Relaxed surfaces of KS6Sc5 (P-3m1)

Miller indices refer to the conventional cell with roughly a = 3.7 Å, c = 19.4 Å. A slab's termination, or an adsorbate's site, needn't be the most stable one. Unless it was free, the lattice is the bulk crystal's, which may come from another functional.

A (01-14) slab (4 K, 24 S and 20 Sc atoms), relaxed in r2SCAN with the first 24 atoms held:
48
Lattice="3.729 0 0 0 23.1805 0 0 0 24.3162" pbc="T T F"
S 0 4.262 10.461
Sc 1.864 6.029 10.572
S 0 7.891 10.618
Sc 1.864 9.73 10.681
S 0 11.561 10.749
K 1.864 1.8 10.817
Sc 1.864 13.39 10.817
S 0 15.219 10.886
Sc 1.864 17.05 10.954
S 0 18.888 11.016
Sc 1.864 20.751 11.063
S 0 22.518 11.173
S 1.864 6.061 13.143
Sc 0 7.828 13.253
S 1.864 9.691 13.3
Sc 0 11.53 13.362
S 1.864 13.36 13.43
K 0 3.599 13.499
Sc 0 15.189 13.499
S 1.864 17.019 13.568
Sc 0 18.849 13.635
S 1.864 20.688 13.698
Sc 0 22.55 13.744
S 1.864 1.137 13.855
S 1.864 2.56 7.632
S 1.864 6.137 7.831
S 1.864 9.808 7.933
K 0 23.111 7.852
Sc 0 4.202 8.008
S 1.864 13.437 8.071
Sc 0 7.98 8.177
S 1.864 17.059 8.218
Sc 0 11.619 8.309
Sc 0 15.231 8.441
S 1.864 20.61 8.378
Sc 0 18.874 8.571
Sc 1.864 9.705 15.745
S 0 7.97 15.938
Sc 1.864 13.348 15.875
Sc 1.864 16.961 16.007
S 0 11.52 16.098
Sc 1.864 20.599 16.139
S 0 15.143 16.245
Sc 1.864 1.197 16.308
S 0 18.771 16.383
K 1.864 5.468 16.464
S 0 22.442 16.485
S 0 2.839 16.684

A (0001) slab (2 K, 12 S and 10 Sc atoms), relaxed in r2SCAN:
24
Lattice="3.729 0 0 0 6.4588 0 0 0 34.8076" pbc="T T F"
K 0 6.437 7.934
S 0 2.157 10.013
S 1.864 5.373 10.023
Sc 1.864 1.099 11.383
Sc 0 4.28 11.393
S 1.864 3.229 12.941
S 0 6.456 12.944
Sc 0 2.165 14.44
Sc 1.864 5.369 14.457
S 1.864 1.077 15.926
S 0 4.305 15.921
Sc 1.864 3.25 17.396
Sc 0 6.438 17.412
S 0 2.152 18.882
S 1.864 5.383 18.887
Sc 1.864 1.065 20.367
Sc 0 4.319 20.351
S 0 0 21.867
S 1.864 3.232 21.864
Sc 0 2.131 23.425
Sc 1.864 5.408 23.415
S 1.864 1.072 24.795
S 0 4.316 24.785
K 1.864 3.251 26.873

A (01-13) slab (4 K, 24 S and 20 Sc atoms), relaxed in r2SCAN with the first 17 atoms held:
48
Lattice="3.729 0 0 -1.8645 21.5483 0 0 0 27.1918" pbc="T T F"
Sc 1.864 9.338 11.563
S 0 11.146 11.858
Sc 1.864 12.952 12.154
S 0 14.759 12.45
Sc 1.864 16.566 12.745
S 0 18.383 13.035
Sc 1.864 20.225 13.313
S 1.864 5.391 13.549
S 1.864 0.417 13.643
K 0 2.904 13.596
Sc 0 7.131 13.879
S 1.864 8.973 14.157
Sc 0 10.79 14.447
S 1.864 12.598 14.742
Sc 0 14.404 15.038
S 1.864 16.21 15.334
Sc 0 18.018 15.629
K 0 0.307 7.419
S 1.864 2.699 7.623
Sc 0 4.293 8.28
S 1.864 6.19 8.325
Sc 0 7.944 8.931
S 1.864 9.783 8.86
S 1.864 13.353 9.436
Sc 0 11.526 9.451
Sc 0 15.087 10.027
S 1.864 16.917 10.029
S 1.864 20.434 10.498
K 1.864 1.421 10.64
Sc 0 18.662 10.589
S 0 3.968 10.701
Sc 1.864 5.774 11.02
S 0 7.549 11.362
S 1.864 19.813 15.827
Sc 1.864 0.062 16.19
S 0 6.966 16.542
S 0 1.828 16.577
Sc 1.864 8.682 16.591
K 1.864 4.479 17.108
S 0 10.434 17.153
Sc 1.864 12.263 17.162
Sc 1.864 15.783 17.738
S 0 13.975 17.75
Sc 1.864 19.311 18.238
S 0 17.511 18.306
S 0 21.03 18.842
Sc 0 1.478 19.055
S 1.864 2.847 19.771

A (01-13) slab (8 K, 48 S and 40 Sc atoms), relaxed in r2SCAN with the first 34 atoms held:
96
Lattice="3.729 0 0 0 43.0967 0 0 0 27.1918" pbc="T T F"
Sc 1.864 9.338 11.563
Sc 0 30.886 11.563
S 0 11.146 11.858
S 1.864 32.694 11.858
Sc 1.864 12.952 12.154
Sc 0 34.5 12.154
S 0 14.759 12.45
S 1.864 36.307 12.45
Sc 1.864 16.566 12.745
Sc 0 38.115 12.745
S 0 18.383 13.035
S 1.864 39.932 13.035
Sc 1.864 20.225 13.313
Sc 0 41.774 13.313
S 1.864 5.391 13.549
S 0 26.939 13.549
S 1.864 0.417 13.643
K 0 2.904 13.596
S 0 21.965 13.643
K 1.864 24.452 13.596
Sc 0 7.131 13.879
Sc 1.864 28.679 13.879
S 1.864 8.973 14.157
S 0 30.521 14.157
Sc 0 10.79 14.447
Sc 1.864 32.338 14.447
S 1.864 12.598 14.742
S 0 34.146 14.742
Sc 0 14.404 15.038
Sc 1.864 35.952 15.038
S 1.864 16.21 15.334
S 0 37.759 15.334
Sc 0 18.018 15.629
Sc 1.864 39.567 15.629
S 1.864 2.967 7.414
K 1.864 21.867 7.423
S 0 24.245 7.628
Sc 0 4.334 8.141
S 1.864 6.33 8.348
Sc 1.864 25.842 8.28
S 0 27.735 8.325
S 1.864 9.852 8.884
Sc 1.864 29.487 8.928
S 0 31.327 8.862
Sc 0 8.05 8.958
S 1.864 13.392 9.439
Sc 1.864 33.069 9.448
S 0 34.892 9.438
Sc 0 11.579 9.458
Sc 0 15.11 10.032
S 1.864 16.937 10.03
Sc 1.864 36.618 10.026
S 0 38.451 10.034
K 1.864 1.323 10.083
S 1.864 20.446 10.494
S 0 3.98 10.615
Sc 0 18.676 10.593
K 0 22.976 10.644
Sc 1.864 40.206 10.599
S 0 41.926 10.645
S 1.864 25.517 10.702
Sc 1.864 5.749 11.003
Sc 0 27.322 11.018
S 0 7.544 11.367
S 1.864 29.097 11.362
S 1.864 19.812 15.825
S 0 41.356 15.83
Sc 1.864 0.035 16.174
Sc 0 21.607 16.189
S 0 1.839 16.49
K 1.864 4.38 16.548
S 1.864 28.527 16.547
Sc 1.864 8.68 16.598
S 1.864 23.376 16.577
Sc 0 30.247 16.593
S 0 6.91 16.698
K 0 26.034 17.109
S 0 10.419 17.162
Sc 1.864 12.246 17.16
S 1.864 32.002 17.158
Sc 0 33.835 17.166
Sc 1.864 15.777 17.734
Sc 0 37.383 17.744
S 0 13.964 17.753
S 1.864 35.561 17.754
Sc 1.864 19.306 18.233
S 0 17.504 18.308
S 1.864 39.126 18.33
Sc 0 40.965 18.264
S 0 21.026 18.843
Sc 0 1.514 18.912
S 1.864 42.718 18.867
Sc 1.864 23.022 19.051
S 1.864 3.112 19.564
K 0 5.489 19.769
S 0 24.389 19.778

A (01-12) slab (4 K, 24 S and 20 Sc atoms), relaxed in r2SCAN:
48
Lattice="3.729 0 0 0 20.3024 0 0 0 30.2538" pbc="T T F"
S 1.864 2.994 7.575
Sc 0 4.286 8.474
S 1.864 6.183 8.988
Sc 0 7.785 9.857
K 1.864 1.192 10.001
S 1.864 9.57 10.033
Sc 0 11.193 10.838
S 0 3.549 10.863
S 1.864 12.99 10.957
Sc 1.864 5.263 11.557
Sc 0 14.595 11.795
S 1.864 16.43 11.914
S 0 6.947 12.185
Sc 1.864 8.696 12.577
Sc 0 18.042 12.769
S 1.864 19.814 12.906
S 0 10.451 13.21
K 0 2.009 13.492
Sc 1.864 12.295 13.535
S 1.864 4.495 14.046
S 0 13.938 14.204
Sc 1.864 15.696 14.483
Sc 0 6.168 14.635
S 1.864 7.986 15.096
S 0 17.453 15.158
Sc 1.864 19.271 15.619
Sc 0 9.743 15.771
S 1.864 11.501 16.049
S 0 0.641 16.208
Sc 0 13.144 16.719
K 1.864 3.128 16.762
S 1.864 14.988 17.044
S 0 5.625 17.348
Sc 1.864 7.398 17.485
Sc 0 16.743 17.677
S 1.864 18.492 18.069
S 0 9.009 18.339
Sc 1.864 10.844 18.459
Sc 0 20.176 18.696
S 0 12.449 19.296
S 1.864 1.588 19.39
Sc 1.864 14.246 19.416
S 0 15.869 20.221
K 0 3.944 20.253
Sc 1.864 17.654 20.397
S 0 19.256 21.266
Sc 1.864 0.851 21.779
S 0 2.143 22.678

A (01-17) slab (5 K, 30 S and 25 Sc atoms), relaxed in r2SCAN with the first 27 atoms held:
60
Lattice="3.729 0 0 -1.8645 29.6899 0 0 0 28.1958" pbc="T T F"
Sc 0 6.239 12.004
S 0 17.581 11.967
S 1.864 24.587 12.041
Sc 1.864 15.85 12.34
S 1.864 4.46 12.434
S 0 14.045 12.8
Sc 0 2.679 12.864
K 0 22.313 13.051
Sc 1.864 12.258 13.238
S 1.864 0.892 13.303
S 0 10.477 13.668
Sc 1.864 28.777 13.762
Sc 1.864 8.698 14.098
S 1.864 20.04 14.061
S 0 27.046 14.135
Sc 0 18.309 14.433
S 0 6.918 14.527
S 1.864 16.504 14.893
Sc 1.864 5.138 14.958
K 1.864 24.772 15.145
Sc 0 14.717 15.331
S 0 3.351 15.396
S 1.864 12.936 15.762
Sc 1.864 1.546 15.856
Sc 0 11.157 16.191
S 0 22.499 16.154
S 1.864 29.504 16.229
K 0 15.419 7.238
S 0 12.461 7.759
Sc 1.864 10.864 8.405
S 0 9.014 8.508
Sc 1.864 7.352 9.283
S 0 5.518 9.358
K 1.864 18.401 9.704
S 1.864 15.106 9.816
Sc 1.864 3.825 10.078
S 0 1.984 10.2
Sc 0 13.347 10.215
S 1.864 11.564 10.779
Sc 1.864 0.302 10.923
Sc 0 9.733 11.1
S 1.864 28.098 11.104
S 1.864 8.011 11.652
Sc 0 26.281 11.839
Sc 1.864 20.804 16.357
S 1.864 9.393 16.538
Sc 0 7.697 17.075
S 0 18.988 17.093
Sc 1.864 17.096 17.273
S 1.864 5.817 17.435
S 0 15.413 17.994
Sc 0 3.961 18.087
Sc 1.864 13.574 18.121
S 1.864 2.289 18.338
K 0 28.986 18.596
S 0 11.884 18.835
Sc 1.864 10.051 18.907
S 0 8.381 19.677
Sc 1.864 6.508 19.82
S 0 4.939 20.414
